Relaxed surfaces of MgF2 (Pa-3)

Miller indices refer to the conventional cell with roughly a = 5.0 Å. A slab's termination, or an adsorbate's site, needn't be the most stable one. Unless it was free, the lattice is the bulk crystal's, which may come from another functional.

A (111) slab (32 F and 16 Mg atoms), relaxed in r2SCAN:
48
Lattice="6.9802 0 0 3.4901 6.045 0 0 0 24.8123" pbc="T T F"
F 4.545 0.581 7.167
F 1.721 1.818 7.167
F 4.204 3.645 7.167
Mg 3.49 2.015 7.948
F 6.98 4.03 7.883
F 0 0 8.034
Mg 7.098 2.008 8.187
Mg 5.17 4.939 8.187
Mg 8.672 5.143 8.187
F 2.832 0.286 9.078
F 5.316 2.31 9.078
F 2.322 3.449 9.078
F 7.653 1.625 10.053
F 4.561 4.65 10.053
F 8.727 5.815 10.053
F 6.98 4.03 10.826
Mg 0 0 11.031
Mg 3.456 0.009 10.964
F 3.49 2.015 11.021
Mg 1.769 3.047 10.964
Mg 5.244 2.989 10.964
F 1.741 0.265 11.99
F 5.88 1.375 11.99
F 2.849 4.404 11.99
F 8.081 2.655 12.822
F 5.239 3.765 12.822
F 7.621 5.671 12.822
Mg 1.736 1.041 13.848
Mg 5.211 0.983 13.848
F 3.49 2.015 13.791
Mg 3.524 4.021 13.848
Mg 6.98 4.03 13.781
F 0 0 13.986
F 6.307 2.405 14.759
F 8.724 4.26 14.759
F 5.91 5.425 14.759
F 4.658 0.581 15.734
F 1.664 1.72 15.734
F 4.148 3.744 15.734
Mg 6.862 2.022 16.625
Mg 8.778 4.932 16.625
Mg 5.3 5.136 16.625
F 6.98 4.03 16.779
F 0 0 16.929
Mg 3.49 2.015 16.864
F 2.776 0.385 17.645
F 5.259 2.212 17.645
F 2.435 3.449 17.645

A (201) slab (40 F and 20 Mg atoms), relaxed in r2SCAN:
60
Lattice="4.9357 0 0 0 11.0366 0 0 0 24.955" pbc="T T F"
F 1.006 1.006 7.085
F 4.199 3.546 7.194
F 1.159 6.652 7.289
Mg 0.207 5.077 7.786
F 3.883 10.049 7.957
Mg 2.229 10.955 7.985
Mg 0.043 2.173 8.283
F 1.496 3.564 8.291
F 3.402 5.735 8.521
F 1.47 9.218 8.519
Mg 2.269 7.388 8.714
F 3.289 1.303 8.944
F 0.932 0.547 9.584
F 0.96 5.62 9.562
F 4.059 7.931 9.645
Mg 4.825 9.769 9.626
Mg 2.544 4.357 9.721
F 4.254 3.436 9.983
F 1.624 7.716 10.597
F 3.168 10.254 10.7
Mg 2.482 1.106 10.788
F 1.718 2.922 10.858
Mg 4.91 6.634 10.935
F 3.249 5.586 11.195
F 0.69 9.865 11.556
F 4.177 1.44 11.768
Mg 0.016 3.315 11.87
Mg 2.415 8.858 11.974
F 0.783 5.17 12.065
F 4.133 7.818 12.33
F 1.665 1.011 12.625
F 3.251 3.659 12.89
Mg 4.883 11.008 12.981
Mg 2.484 5.514 13.085
F 1.709 7.39 13.186
F 3.158 10.001 13.399
F 0.781 3.243 13.76
Mg 2.442 2.196 14.02
F 4.186 5.907 14.097
Mg 0.014 7.724 14.167
F 0.7 9.612 14.255
F 4.092 1.113 14.358
F 1.786 5.393 14.972
Mg 0.076 4.472 15.234
F 1.591 0.898 15.31
Mg 2.357 10.097 15.329
F 3.428 3.209 15.393
F 3.4 8.282 15.371
F 0.821 7.526 16.011
Mg 4.737 1.442 16.241
F 0.934 3.094 16.434
F 3.938 10.648 16.436
F 3.964 5.265 16.664
Mg 2.511 6.656 16.672
Mg 4.697 8.911 16.97
F 1.415 9.817 16.998
Mg 2.675 3.752 17.169
F 3.627 2.177 17.666
F 1.731 5.284 17.761
F 3.474 7.823 17.87

A (221) slab (56 F and 28 Mg atoms), relaxed in r2SCAN with the first 33 atoms held:
84
Lattice="6.9802 0 0 3.4901 10.4703 0 0 0 26.4355" pbc="T T F"
F 1.745 2.855 11.049
Mg 5.235 9.889 11.011
Mg 8.725 9.889 11.011
F 8.09 5.393 11.273
F 3.49 8.937 11.349
F 6.345 1.005 11.573
Mg 3.49 6.98 11.834
Mg 6.98 6.98 11.834
F 4.125 2.485 12.096
F 3.49 5.023 12.32
F 5.87 8.567 12.395
F 1.745 0.635 12.619
Mg 1.745 4.072 12.657
Mg 5.235 4.072 12.657
F 8.725 7.508 12.695
F 8.09 10.047 12.918
F 6.98 3.12 12.994
F 6.345 5.659 13.218
Mg 3.49 1.163 13.479
Mg 6.98 1.163 13.479
F 4.125 7.138 13.741
F 2.38 2.75 14.04
F 3.49 9.677 13.965
F 5.235 1.692 14.34
F 8.725 5.289 14.264
Mg 5.235 8.725 14.302
Mg 8.725 8.725 14.302
F 4.6 4.23 14.564
F 6.98 7.774 14.639
F 6.345 10.312 14.863
Mg 3.49 5.817 15.125
Mg 6.98 5.817 15.125
F 0.635 1.322 15.386
F 4.275 9.2 7.121
F 6.662 1.111 7.232
F 7.051 9.724 7.553
Mg 1.446 0.386 7.76
F 8.703 7.403 7.796
Mg 4.941 0.614 7.937
F 4.527 6.436 8
F 3.04 1.595 8.128
Mg 3.472 8.013 8.392
Mg 7.045 8.056 8.567
F 7.723 3.633 8.846
F 6.892 6.128 9.024
F 9.266 9.709 9.093
F 5.226 1.936 9.352
F 3.452 4.222 9.429
Mg 8.649 5.246 9.361
Mg 5.117 5.345 9.434
F 5.301 8.702 9.388
F 1.05 0.76 9.645
F 2.894 6.733 9.965
Mg 3.408 2.319 10.085
Mg 6.973 2.406 10.17
F 7.636 8.263 10.466
F 3.499 0.345 10.573
F 5.818 3.992 10.737
F 5.233 6.501 11.017
F 6.911 3.925 15.645
F 9.428 7.387 15.604
Mg 1.686 2.918 15.979
Mg 5.23 2.866 16.031
F 5.24 6.265 16.046
F 8.646 9.69 15.988
F 4.645 8.82 16.228
F 3.422 2.061 16.316
F 2.838 4.579 16.516
Mg 3.561 0.129 16.767
Mg 0.122 0.085 16.957
F 7.678 6.197 16.995
F 5.628 1.34 17.2
Mg 8.833 7.909 17.385
Mg 5.348 7.549 17.572
F 1.892 0.383 17.663
F 6.999 8.664 17.655
F 7.917 3.122 17.759
F 5.146 4.002 17.802
F 3.501 6.837 17.971
F 9.839 9.297 18.218
Mg 7.131 4.781 18.298
Mg 3.503 4.945 18.285
F 5.89 6.198 18.882
F 1.87 5.055 19.235

A (311) slab (56 F and 28 Mg atoms), relaxed in r2SCAN:
84
Lattice="6.9802 0 0 3.4901 11.5753 0 0 0 25.2105" pbc="T T F"
F 5.096 10.849 7.239
F 3.211 4.597 7.433
F 6.69 8.752 7.959
F 5.447 2.97 8.092
Mg 4.982 4.791 8.204
F 6.87 5.494 8.151
Mg 6.775 10.6 8.24
F 4.749 6.733 8.331
F 3.574 0.949 8.425
Mg 1.74 5.125 8.462
Mg 3.723 10.78 8.496
F 8.753 7.132 8.636
F 8.788 10.509 8.881
F 7.039 1.035 8.999
Mg 6.741 7.313 9.217
Mg 5.167 1.717 9.499
F 1.167 3.506 9.49
F 4.026 9.187 9.506
Mg 1.927 1.64 9.643
Mg 3.455 7.327 9.646
F 5.491 11.168 9.729
F 3.024 5.413 9.905
F 3.534 2.643 10.217
F 5.331 4.529 10.179
F 6.975 9.174 10.465
F 5.219 7.283 10.693
F 7.606 6.069 10.836
F 4.544 0.358 10.996
Mg 7.053 4.181 11.078
Mg 5.169 9.807 11.108
Mg 8.658 10.009 11.065
F 6.334 2.309 11.173
F 9.347 8.094 11.157
Mg 3.645 4.248 11.301
F 3.443 10.898 11.441
F 1.757 1.356 11.647
F 1.788 3.989 12.131
F 3.501 5.953 12.341
F 6.305 10.692 12.494
Mg 3.49 1.052 12.605
Mg 6.98 1.052 12.605
F 5.921 4.929 12.575
Mg 5.235 6.84 12.605
Mg 8.725 6.84 12.605
F 4.549 8.751 12.636
F 4.166 2.988 12.717
F 6.969 7.727 12.869
F 8.682 9.691 13.079
F 5.223 0.748 13.564
F 7.027 2.782 13.769
Mg 6.825 9.432 13.91
F 4.136 11.371 14.038
Mg 1.812 3.671 14.146
Mg 5.302 3.872 14.103
F 8.103 5.586 14.054
Mg 3.417 9.499 14.132
F 2.436 1.746 14.215
F 2.864 7.611 14.374
F 5.251 6.397 14.518
F 3.495 4.506 14.746
F 5.139 9.151 15.032
F 6.937 11.037 14.994
F 7.446 8.267 15.306
F 4.98 2.512 15.482
Mg 5.054 0.464 15.568
Mg 7.015 6.353 15.564
Mg 1.813 0.387 15.711
F 6.444 4.493 15.705
F 9.304 10.174 15.72
Mg 3.729 6.367 15.994
F 6.921 1.069 16.212
F 1.682 3.171 16.329
F 8.697 6.548 16.575
Mg 6.747 2.9 16.714
Mg 8.731 8.555 16.749
F 3.406 1.156 16.786
F 5.722 6.947 16.88
Mg 3.696 3.08 16.971
Mg 5.489 8.889 17.006
F 3.6 8.186 17.059
F 5.023 10.709 17.119
F 3.78 4.928 17.252
F 7.259 9.083 17.778
F 5.374 2.831 17.972
